Relaxed surfaces of InCd3Cr8S12AsSe3 (Pm)

Miller indices refer to the conventional cell with roughly a = 7.4 Å, b = 7.4 Å, c = 10.4 Å, beta = 90.0°. A slab's termination, or an adsorbate's site, needn't be the most stable one. Unless it was free, the lattice is the bulk crystal's, which may come from another functional.

A (001) slab (1 As, 3 Cd, 8 Cr, 1 In, 12 S and 3 Se atoms, net moment 24 μB), relaxed in r2SCAN with the first 14 atoms held:
28
Lattice="7.3642 0 0 0 7.384 0 0 0 23.6399" pbc="T T F"
S 3.682 2.018 9.769
S 3.682 5.321 9.783
Cr 1.923 3.693 9.956
Cr 5.441 3.693 9.956
Se 0 2.061 10.087
As 0 5.248 10.157
Cd 3.682 7.377 11.265
S 1.615 3.676 12.409
S 5.749 3.676 12.409
Cr 0 1.835 12.607
Cr 0 5.521 12.614
S 1.607 7.374 12.709
S 5.757 7.374 12.709
Cd 3.682 3.68 13.856
Se 2.102 0.011 6.979
Se 5.262 0.011 6.979
Cr 3.682 1.957 7.502
Cr 3.682 5.453 7.504
S 2.059 3.706 7.551
S 5.306 3.706 7.551
In 0 7.26 8.474
Cr 1.968 0.031 14.992
Cr 5.397 0.031 14.992
S 0 1.529 15.085
S 3.682 1.592 15.315
Cd 0 3.829 15.262
S 3.682 5.836 15.274
S 0 6.106 15.583

A (100) slab (2 As, 6 Cd, 16 Cr, 2 In, 24 S and 6 Se atoms, net moment 48 μB), relaxed in r2SCAN with the first 27 atoms held:
56
Lattice="7.3642 0 0 0 10.4187 0 0 0 27.5518" pbc="T T F"
S 3.682 9.284 10.891
Cr 3.682 1.303 11.045
Cr 0 6.453 11.098
S 3.682 3.759 11.343
S 0 4.02 11.36
In 0 10.336 12.85
Se 2.04 1.463 12.978
Se 5.325 1.463 12.978
Cr 1.838 3.974 12.961
Cr 5.526 3.974 12.961
S 1.607 6.363 12.952
S 5.757 6.363 12.952
Cd 3.682 7.807 12.951
S 3.682 3.767 14.578
S 0 4.071 14.574
Cr 0 6.469 14.796
Cr 3.682 1.31 14.894
Se 0 8.989 15.017
S 3.682 9.308 14.973
Cd 3.682 5.225 16.644
S 1.615 6.671 16.637
S 5.749 6.671 16.637
Cr 1.923 9.124 16.648
Cr 5.441 9.124 16.648
S 2.063 1.154 16.659
S 5.301 1.154 16.659
Cd 0 2.631 16.658
S 3.682 3.163 7.049
S 0 4.399 7.095
Se 0 8.955 7.498
S 3.682 9.436 7.477
Cr 0 6.482 7.819
Cr 3.682 1.227 7.978
Cd 3.682 4.864 8.945
Cd 0 2.924 9.014
Cr 1.923 9.117 9.17
Cr 5.441 9.117 9.17
S 1.733 6.651 9.324
S 5.631 6.651 9.324
S 1.947 1.155 9.393
S 5.417 1.155 9.393
As 0 8.928 10.766
As 0 8.94 18.26
S 3.682 9.302 18.282
Cr 3.682 1.29 18.517
Cr 0 6.472 18.525
S 3.682 3.695 18.641
S 0 4.045 18.687
Cd 3.682 7.298 19.709
In 0 0.448 19.827
Cr 1.871 3.976 20.022
Cr 5.493 3.976 20.022
S 1.596 6.251 20.338
S 5.768 6.251 20.338
Se 2.116 1.553 20.595
Se 5.248 1.553 20.595

A (100) slab (2 As, 6 Cd, 16 Cr, 2 In, 24 S and 6 Se atoms, net moment 48 μB), relaxed in r2SCAN with the first 27 atoms held:
56
Lattice="7.3642 0 0 0 10.4187 0 0 0 27.5518" pbc="T T F"
S 3.682 9.284 10.891
Cr 3.682 1.303 11.045
Cr 0 6.453 11.098
S 3.682 3.759 11.343
S 0 4.02 11.36
In 0 10.336 12.85
Se 2.04 1.463 12.978
Se 5.325 1.463 12.978
Cr 1.838 3.974 12.961
Cr 5.526 3.974 12.961
S 1.607 6.363 12.952
S 5.757 6.363 12.952
Cd 3.682 7.807 12.951
S 3.682 3.767 14.578
S 0 4.071 14.574
Cr 0 6.469 14.796
Cr 3.682 1.31 14.894
Se 0 8.989 15.017
S 3.682 9.308 14.973
Cd 3.682 5.225 16.644
S 1.615 6.671 16.637
S 5.749 6.671 16.637
Cr 1.923 9.124 16.648
Cr 5.441 9.124 16.648
S 2.063 1.154 16.659
S 5.301 1.154 16.659
Cd 0 2.631 16.658
S 3.682 3.271 7.108
S 0 4.421 7.117
Se 0 8.935 7.481
S 3.682 9.349 7.503
Cr 3.682 1.218 7.852
Cr 0 6.484 7.859
Cd 0 2.883 9.024
Cd 3.682 4.899 8.984
Cr 1.923 9.115 9.177
Cr 5.441 9.115 9.177
S 1.974 1.142 9.349
S 5.39 1.142 9.349
S 1.726 6.648 9.351
S 5.639 6.648 9.351
As 0 8.93 10.776
As 0 8.94 18.261
S 3.682 9.301 18.282
Cr 3.682 1.289 18.515
Cr 0 6.472 18.525
S 3.682 3.693 18.639
S 0 4.043 18.687
Cd 3.682 7.3 19.714
In 0 0.459 19.818
Cr 1.874 3.976 20.023
Cr 5.49 3.976 20.023
S 1.596 6.249 20.339
S 5.768 6.249 20.339
Se 2.12 1.551 20.596
Se 5.245 1.551 20.596

A (010) slab (2 As, 6 Cd, 16 Cr, 2 In, 24 S and 6 Se atoms, net moment 48 μB), relaxed in r2SCAN with the first 28 atoms held:
56
Lattice="7.384 0 0 -0.0247 10.4187 0 0 0 27.4895" pbc="T T F"
In 7.282 0.082 10.872
Se 2.061 1.434 10.872
As 5.248 1.504 10.872
Cr 1.835 3.954 10.872
Cr 5.521 3.961 10.872
S 1.607 6.351 10.872
S 5.777 6.395 10.872
Cd 3.688 7.797 10.872
S 3.676 3.756 12.487
S -0.01 4.056 12.479
Cr -0.007 6.445 12.71
Cr 3.693 1.303 12.796
Se 0.005 8.956 12.912
S 3.685 9.273 12.935
S 2.018 1.116 14.554
S 5.321 1.13 14.554
Cd 7.377 2.611 14.554
Cd 3.68 5.203 14.554
S 1.61 6.655 14.554
S 5.759 6.656 14.554
Cr 1.921 9.113 14.554
Cr 5.455 9.111 14.554
Se 0.005 8.956 16.197
S 3.685 9.273 16.173
Cr 3.693 1.303 16.313
Cr -0.007 6.445 16.399
S 3.676 3.756 16.621
S -0.01 4.056 16.629
S 2.082 1.011 7.041
S 5.289 1.013 7.082
S 1.601 6.791 7.158
S 5.773 6.788 7.175
Cr 1.956 9.113 7.405
Cr 5.431 9.107 7.427
Cd 0.002 2.056 7.755
Cd 3.683 5.721 7.776
Se 0.021 8.956 8.835
Cr 3.696 1.31 8.86
S 3.681 9.333 8.88
Cr -0.001 6.464 8.971
S 3.677 3.756 9.257
S -0.007 4.056 9.252
As 5.519 1.436 18.021
S 5.651 6.398 18.146
Se 2.005 1.422 18.21
Cr 1.84 3.966 18.247
S 1.701 6.391 18.157
Cr 5.505 3.939 18.277
Cd 3.669 8.166 18.543
In 7.34 10.128 18.594
Cr 3.885 1.469 19.712
Cr 7.358 6.417 19.666
S -0.006 4.112 19.838
S 3.654 3.77 19.87
S 3.855 9.813 20.414
Se 0.001 8.625 20.603

A (010) slab (4 As, 12 Cd, 32 Cr, 4 In, 48 S and 12 Se atoms, net moment 96 μB), relaxed in r2SCAN:
112
Lattice="7.384 0 0 -0.0494 20.8373 0 0 0 29.1084" pbc="T T F"
As 5.127 12.237 6.865
Se 2.119 11.924 7.025
S 5.711 16.481 7.272
S 1.537 16.596 7.262
Cr 1.799 14.338 7.636
In 7.21 11.105 7.725
Cd 3.641 17.645 7.889
Cr 5.405 14.356 8.006
S 3.701 3.427 8.671
S 7.372 4.34 8.7
Cr 3.718 11.696 9.039
Se 0.019 8.932 9.095
S 0.002 14.411 9.094
Cr 7.321 16.903 9.054
Se 7.321 19.424 9.071
S 3.738 9.277 9.16
S 3.505 14.138 9.156
S 3.657 19.731 9.199
Cr 3.697 1.368 9.349
Cr -0.004 6.361 9.434
Cd -0.002 2.804 10.614
Cd 3.694 4.96 10.592
Cr 1.991 9.116 10.785
Cr 5.448 9.117 10.809
S 2.059 11.509 10.812
S 5.314 11.543 10.845
Cr 1.822 19.549 10.789
Cr 5.469 19.545 10.811
S 1.973 1.139 10.853
S 5.388 1.142 10.898
S 1.72 6.657 10.937
S 1.553 17.123 10.883
S 5.727 17.105 10.906
S 5.678 6.661 10.957
Cd 0.021 12.893 11.169
Cd 3.627 15.782 11.177
S 3.64 19.695 12.445
Se 0.04 8.982 12.456
S 3.708 9.28 12.454
Se -0.029 19.401 12.483
Cr 3.697 1.292 12.628
Cr 3.687 11.708 12.636
Cr 0.009 6.47 12.743
Cr -0.032 16.899 12.744
S 3.686 3.746 12.864
S 0.003 4.072 12.876
S 3.665 14.161 13.035
S -0.024 14.502 13.042
Se 2.06 1.43 14.548
As 5.269 1.498 14.54
Cr 1.846 3.96 14.471
Cr 5.532 3.963 14.467
S 1.631 6.371 14.546
S 5.772 6.414 14.539
In 7.265 10.457 14.54
Cd 3.672 18.291 14.543
In 7.29 0.038 14.568
Cd 3.697 7.872 14.565
Se 2.036 11.849 14.561
As 5.244 11.917 14.569
Cr 1.822 14.379 14.638
Cr 5.508 14.382 14.642
S 1.606 16.789 14.562
S 5.747 16.832 14.57
S 3.689 3.742 16.073
S 0.001 4.083 16.066
S 3.661 14.165 16.244
S -0.021 14.49 16.233
Cr -0.007 6.481 16.365
Cr -0.015 16.889 16.365
Cr 3.711 1.289 16.473
Cr 3.672 11.71 16.481
Se -0.004 8.982 16.625
S 3.665 9.276 16.663
Se 0.016 19.4 16.652
S 3.683 19.698 16.654
Cd 0.046 2.475 17.939
Cd 3.651 5.363 17.932
S 1.578 6.704 18.226
S 5.751 6.686 18.202
S 5.363 11.561 18.21
S 1.695 17.075 18.171
S 5.653 17.079 18.152
S 2.084 1.09 18.296
S 5.339 1.124 18.264
Cr 1.847 9.13 18.319
Cr 5.494 9.126 18.297
S 1.948 11.558 18.256
Cr 1.967 19.534 18.324
Cr 5.423 19.535 18.3
Cd -0.027 13.222 18.494
Cd 3.67 15.379 18.516
Cr -0.029 16.779 19.674
Cr 3.672 11.787 19.759
S 3.682 9.313 19.91
S 3.713 19.696 19.948
S 3.529 3.72 19.952
S 0.027 3.992 20.014
Se 7.346 9.006 20.038
Se -0.006 19.351 20.013
Cr 3.743 1.277 20.07
Cr 7.346 6.485 20.054
S 3.676 13.845 20.438
S 7.347 14.758 20.408
Cr 5.43 3.937 21.102
Cd 3.665 7.226 21.219
In 7.234 0.687 21.384
Cr 1.823 3.919 21.472
S 5.736 6.062 21.837
S 1.562 6.178 21.847
Se 2.143 1.506 22.083
As 5.152 1.818 22.244
